Relaxed surfaces of La4BiSe3 (Pmmm)

Miller indices refer to the conventional cell with roughly a = 4.4 Å, b = 6.3 Å, c = 8.9 Å. A slab's termination, or an adsorbate's site, needn't be the most stable one. Unless it was free, the lattice is the bulk crystal's, which may come from another functional.

A (102) slab with N added as an adsorbate (3 Bi, 12 La, 1 N and 9 Se atoms), relaxed in RPBE with the first 15 atoms held:
25
Lattice="6.3276 0 0 0 12.6223 0 0 0 22.1621" pbc="T T F"
Bi 3.164 6.356 6.17
Se 3.164 0.023 6.645
Se 0 3.115 6.63
La 3.164 3.099 6.7
Se 0 9.55 6.662
La 0 6.38 6.828
La 3.164 9.582 6.908
La 0 12.621 6.991
La 0 3.186 9.831
Bi 3.164 3.186 9.831
Se 0 6.351 9.762
La 0 9.498 9.831
Se 3.164 9.498 9.831
Se 0 0.022 9.9
La 3.164 12.529 9.872
La 3.148 6.468 9.703
Se 2.864 6.526 12.686
Se 0.28 2.989 12.75
La 3.11 9.478 12.762
La 0.042 12.598 12.859
Se 6.261 9.437 12.969
La 5.993 6.115 13.378
Bi 3.216 0.012 13.495
La 3.545 3.497 13.545
N 4.806 4.875 14.534

A (102) slab with N added as an adsorbate (3 Bi, 12 La, 1 N and 9 Se atoms), relaxed in RPBE with the first 15 atoms held:
25
Lattice="6.3276 0 0 0 12.6223 0 0 0 22.1621" pbc="T T F"
Bi 3.164 6.356 6.17
Se 3.164 0.023 6.645
Se 0 3.115 6.63
La 3.164 3.099 6.7
Se 0 9.55 6.662
La 0 6.38 6.828
La 3.164 9.582 6.908
La 0 12.621 6.991
La 0 3.186 9.831
Bi 3.164 3.186 9.831
Se 0 6.351 9.762
La 0 9.498 9.831
Se 3.164 9.498 9.831
Se 0 0.022 9.9
La 3.164 12.529 9.872
La 3.18 6.479 9.766
La 0.044 6.439 12.662
La 3.248 9.282 12.731
Se 0.128 3.433 12.911
La 5.894 0.242 13.018
Se 3.218 6.299 13.01
Se 0.021 9.469 12.997
La 3.269 3.092 13.141
Bi 2.722 12.392 13.503
N 4.259 1.318 14.04

A (102) slab (3 Bi, 12 La and 9 Se atoms), relaxed in RPBE with the first 15 atoms held:
24
Lattice="6.3276 0 0 0 12.6223 0 0 0 22.1621" pbc="T T F"
Bi 3.164 6.356 6.17
Se 3.164 0.023 6.645
Se 0 3.115 6.63
La 3.164 3.099 6.7
Se 0 9.55 6.662
La 0 6.38 6.828
La 3.164 9.582 6.908
La 0 12.621 6.991
La 0 3.186 9.831
Bi 3.164 3.186 9.831
Se 0 6.351 9.762
La 0 9.498 9.831
Se 3.164 9.498 9.831
Se 0 0.022 9.9
La 3.164 12.529 9.872
La 3.162 6.472 9.795
La 6.322 6.383 12.663
La 3.155 9.429 12.751
La 6.304 12.613 12.828
La 3.153 3.289 12.962
Se 6.318 3.269 13.027
Se 3.159 6.365 13.037
Se 6.321 9.448 13
Bi 3.142 0.03 13.51
